Relaxed surfaces of CaTi5O11 (Pnma)

Miller indices refer to the conventional cell with roughly a = 12.0 Å, b = 17.7 Å, c = 3.8 Å. A slab's termination, or an adsorbate's site, needn't be the most stable one. Unless it was free, the lattice is the bulk crystal's, which may come from another functional.

A (010) slab (4 Ca, 44 O and 20 Ti atoms), relaxed in RPBE:
68
Lattice="3.8257 0 0 0 12.1997 0 0 0 31.5346" pbc="T T F"
O 3.824 5.069 7.471
O 1.915 11.169 7.471
O 1.911 2.832 7.734
O 0.002 8.932 7.734
O 3.824 1.216 7.81
O 1.915 7.316 7.81
Ti 3.821 3.313 8.048
Ti 1.918 9.412 8.048
Ti 1.91 0.744 8.096
Ti 0.002 6.844 8.096
O 1.91 0.557 9.883
O 3.817 3.471 9.872
O 0.003 6.657 9.883
O 1.922 9.571 9.872
Ti 3.699 4.882 11.177
O 1.935 5.139 11.184
Ti 2.039 10.982 11.177
O 3.804 11.239 11.184
Ca 0.026 1.415 11.266
Ca 1.887 7.515 11.266
O 1.916 0.554 12.529
O 3.823 6.653 12.529
O 3.819 3.551 12.586
O 1.92 9.65 12.586
Ti 1.913 0.805 14.326
Ti 0 6.905 14.326
O 0.001 1.298 14.359
Ti 3.825 3.321 14.39
O 1.912 7.398 14.359
Ti 1.913 9.421 14.39
O 1.913 2.93 14.757
O 0 9.03 14.757
O 0.001 5.133 14.923
O 1.912 11.233 14.923
O 1.914 0.967 16.611
O 3.825 7.067 16.611
O 0 3.17 16.778
O 1.913 9.27 16.778
Ti 1.912 2.779 17.144
Ti 0.001 8.878 17.144
O 1.914 4.802 17.176
Ti 0 5.294 17.209
O 3.825 10.902 17.176
Ti 1.913 11.394 17.209
O 1.906 2.549 18.948
O 0.007 8.649 18.948
O 0.003 5.546 19.006
O 1.91 11.646 19.006
Ca 1.938 4.685 20.268
Ca 3.8 10.784 20.268
O 0.022 0.961 20.35
Ti 1.786 1.218 20.358
O 1.891 7.061 20.35
Ti 0.127 7.317 20.358
O 1.904 2.629 21.663
O 3.823 5.543 21.651
O 0.009 8.729 21.663
O 1.916 11.643 21.651
Ti 3.823 5.355 23.438
Ti 1.915 11.455 23.438
Ti 1.908 2.787 23.487
Ti 0.005 8.887 23.487
O 1.911 4.884 23.725
O 0.002 10.984 23.725
O 3.823 3.267 23.801
O 1.915 9.367 23.801
O 1.911 1.031 24.064
O 0.002 7.131 24.064

A (010) slab with H added as an adsorbate (8 Ca, 1 H, 88 O and 40 Ti atoms, net moment 0.3 μB), relaxed in RPBE with the first 108 atoms held:
137
Lattice="7.6515 0 0 0 12.1997 0 0 0 31.5346" pbc="T T F"
O 3.824 5.069 6.221
O 7.65 5.069 6.221
O 1.915 11.169 6.221
O 5.74 11.169 6.221
O 1.911 2.832 6.484
O 5.736 2.832 6.484
O 0.002 8.932 6.484
O 3.828 8.932 6.484
O 3.824 1.216 6.56
O 7.65 1.216 6.56
O 1.915 7.316 6.56
O 5.74 7.316 6.56
Ti 1.91 0.744 6.846
Ti 5.736 0.744 6.846
Ti 3.821 3.313 6.798
Ti 7.646 3.313 6.798
Ti 0.002 6.844 6.846
Ti 3.828 6.844 6.846
Ti 1.918 9.412 6.798
Ti 5.744 9.412 6.798
O 1.91 0.557 8.633
O 5.736 0.557 8.633
O 3.817 3.471 8.622
O 7.642 3.471 8.622
O 0.003 6.657 8.633
O 3.829 6.657 8.633
O 1.922 9.571 8.622
O 5.748 9.571 8.622
Ti 3.699 4.882 9.927
Ti 7.525 4.882 9.927
O 1.935 5.139 9.934
O 5.76 5.139 9.934
Ti 2.039 10.982 9.927
Ti 5.865 10.982 9.927
O 3.804 11.239 9.934
O 7.63 11.239 9.934
Ca 0.026 1.415 10.016
Ca 3.851 1.415 10.016
Ca 1.887 7.515 10.016
Ca 5.713 7.515 10.016
O 1.916 0.554 11.279
O 5.742 0.554 11.279
O 3.819 3.551 11.336
O 7.645 3.551 11.336
O 3.823 6.653 11.279
O 7.648 6.653 11.279
O 1.92 9.65 11.336
O 5.746 9.65 11.336
Ti 1.913 0.805 13.076
Ti 5.739 0.805 13.076
O 0.001 1.298 13.109
O 3.827 1.298 13.109
Ti -0.001 3.321 13.14
Ti 3.825 3.321 13.14
Ti 0 6.905 13.076
Ti 3.826 6.905 13.076
O 1.912 7.398 13.109
O 5.737 7.398 13.109
Ti 1.913 9.421 13.14
Ti 5.739 9.421 13.14
O 1.913 2.93 13.507
O 5.739 2.93 13.507
O 0 9.03 13.507
O 3.826 9.03 13.507
O 0.001 5.133 13.673
O 3.826 5.133 13.673
O 1.912 11.233 13.673
O 5.738 11.233 13.673
O 1.914 0.967 15.361
O 5.739 0.967 15.361
O -0.001 7.067 15.361
O 3.825 7.067 15.361
O 0 3.17 15.528
O 3.826 3.17 15.528
O 1.913 9.27 15.528
O 5.738 9.27 15.528
Ti 1.912 2.779 15.894
Ti 5.738 2.779 15.894
O 1.914 4.802 15.926
O 5.74 4.802 15.926
Ti 0.001 8.878 15.894
Ti 3.826 8.878 15.894
O 3.825 10.902 15.926
O 7.65 10.902 15.926
Ti 0 5.294 15.959
Ti 3.826 5.294 15.959
Ti 1.913 11.394 15.959
Ti 5.739 11.394 15.959
O 1.906 2.549 17.698
O 5.732 2.549 17.698
O 0.007 8.649 17.698
O 3.833 8.649 17.698
O 0.003 5.546 17.756
O 3.829 5.546 17.756
O 1.91 11.646 17.756
O 5.736 11.646 17.756
Ca 1.938 4.685 19.018
Ca 5.764 4.685 19.018
Ca 3.8 10.784 19.018
Ca 7.626 10.784 19.018
O 0.022 0.961 19.1
O 3.847 0.961 19.1
Ti 1.786 1.218 19.108
Ti 5.612 1.218 19.108
O 1.891 7.061 19.1
O 5.717 7.061 19.1
Ti 0.127 7.317 19.108
Ti 3.952 7.317 19.108
O 1.897 2.626 20.437
O 0.013 5.53 20.418
O 3.815 5.532 20.412
O 0.032 8.734 20.427
O 3.823 8.734 20.423
O 1.911 11.631 20.43
O 5.737 11.603 20.446
O 5.721 2.635 20.46
Ti 5.717 2.936 22.239
Ti 0.037 5.356 22.2
Ti 3.798 5.361 22.194
Ti 0.043 8.878 22.243
Ti 3.808 8.876 22.239
Ti 5.731 11.294 22.2
Ti 1.913 11.443 22.212
Ti 1.899 2.782 22.253
O 1.926 4.891 22.516
O 5.734 4.889 22.484
O 5.741 9.343 22.542
O 3.836 11.022 22.541
O 3.831 3.222 22.587
O 0.002 3.28 22.607
O 1.932 9.354 22.575
O 0.007 10.966 22.559
O 1.848 1.024 22.848
O 0.017 7.12 22.831
O 3.831 7.121 22.817
O 5.953 1.016 23.016
H 6.848 1.011 23.407

A (010) slab with H added as an adsorbate (8 Ca, 1 H, 88 O and 40 Ti atoms, net moment 0.3 μB), relaxed in RPBE with the first 108 atoms held:
137
Lattice="7.6515 0 0 0 12.1997 0 0 0 31.5346" pbc="T T F"
O 3.824 5.069 6.221
O 7.65 5.069 6.221
O 1.915 11.169 6.221
O 5.74 11.169 6.221
O 1.911 2.832 6.484
O 5.736 2.832 6.484
O 0.002 8.932 6.484
O 3.828 8.932 6.484
O 3.824 1.216 6.56
O 7.65 1.216 6.56
O 1.915 7.316 6.56
O 5.74 7.316 6.56
Ti 1.91 0.744 6.846
Ti 5.736 0.744 6.846
Ti 3.821 3.313 6.798
Ti 7.646 3.313 6.798
Ti 0.002 6.844 6.846
Ti 3.828 6.844 6.846
Ti 1.918 9.412 6.798
Ti 5.744 9.412 6.798
O 1.91 0.557 8.633
O 5.736 0.557 8.633
O 3.817 3.471 8.622
O 7.642 3.471 8.622
O 0.003 6.657 8.633
O 3.829 6.657 8.633
O 1.922 9.571 8.622
O 5.748 9.571 8.622
Ti 3.699 4.882 9.927
Ti 7.525 4.882 9.927
O 1.935 5.139 9.934
O 5.76 5.139 9.934
Ti 2.039 10.982 9.927
Ti 5.865 10.982 9.927
O 3.804 11.239 9.934
O 7.63 11.239 9.934
Ca 0.026 1.415 10.016
Ca 3.851 1.415 10.016
Ca 1.887 7.515 10.016
Ca 5.713 7.515 10.016
O 1.916 0.554 11.279
O 5.742 0.554 11.279
O 3.819 3.551 11.336
O 7.645 3.551 11.336
O 3.823 6.653 11.279
O 7.648 6.653 11.279
O 1.92 9.65 11.336
O 5.746 9.65 11.336
Ti 1.913 0.805 13.076
Ti 5.739 0.805 13.076
O 0.001 1.298 13.109
O 3.827 1.298 13.109
Ti -0.001 3.321 13.14
Ti 3.825 3.321 13.14
Ti 0 6.905 13.076
Ti 3.826 6.905 13.076
O 1.912 7.398 13.109
O 5.737 7.398 13.109
Ti 1.913 9.421 13.14
Ti 5.739 9.421 13.14
O 1.913 2.93 13.507
O 5.739 2.93 13.507
O 0 9.03 13.507
O 3.826 9.03 13.507
O 0.001 5.133 13.673
O 3.826 5.133 13.673
O 1.912 11.233 13.673
O 5.738 11.233 13.673
O 1.914 0.967 15.361
O 5.739 0.967 15.361
O -0.001 7.067 15.361
O 3.825 7.067 15.361
O 0 3.17 15.528
O 3.826 3.17 15.528
O 1.913 9.27 15.528
O 5.738 9.27 15.528
Ti 1.912 2.779 15.894
Ti 5.738 2.779 15.894
O 1.914 4.802 15.926
O 5.74 4.802 15.926
Ti 0.001 8.878 15.894
Ti 3.826 8.878 15.894
O 3.825 10.902 15.926
O 7.65 10.902 15.926
Ti 0 5.294 15.959
Ti 3.826 5.294 15.959
Ti 1.913 11.394 15.959
Ti 5.739 11.394 15.959
O 1.906 2.549 17.698
O 5.732 2.549 17.698
O 0.007 8.649 17.698
O 3.833 8.649 17.698
O 0.003 5.546 17.756
O 3.829 5.546 17.756
O 1.91 11.646 17.756
O 5.736 11.646 17.756
Ca 1.938 4.685 19.018
Ca 5.764 4.685 19.018
Ca 3.8 10.784 19.018
Ca 7.626 10.784 19.018
O 0.022 0.961 19.1
O 3.847 0.961 19.1
Ti 1.786 1.218 19.108
Ti 5.612 1.218 19.108
O 1.891 7.061 19.1
O 5.717 7.061 19.1
Ti 0.127 7.317 19.108
Ti 3.952 7.317 19.108
O 5.728 2.615 20.436
O 1.898 2.66 20.416
O 3.832 5.52 20.414
O 7.645 5.521 20.415
O 1.919 11.709 20.424
O 0.024 8.725 20.464
O 3.821 8.72 20.464
O 5.736 11.597 20.454
Ti 5.733 2.776 22.247
Ti 1.906 2.873 22.219
Ti 3.848 5.298 22.191
Ti 7.626 5.3 22.192
Ti 5.739 11.428 22.224
Ti 1.915 11.609 22.221
Ti 3.916 8.822 22.27
Ti 7.567 8.824 22.268
O 5.737 4.843 22.514
O 1.911 4.887 22.524
O 0.115 10.888 22.5
O 3.711 10.884 22.503
O 3.826 3.244 22.563
O 7.644 3.244 22.565
O 5.74 9.349 22.642
O 5.732 0.96 22.832
O 1.909 1.08 22.862
O 3.905 7.075 22.854
O 7.579 7.077 22.855
O 1.915 8.916 22.945
H 1.912 8.088 23.461
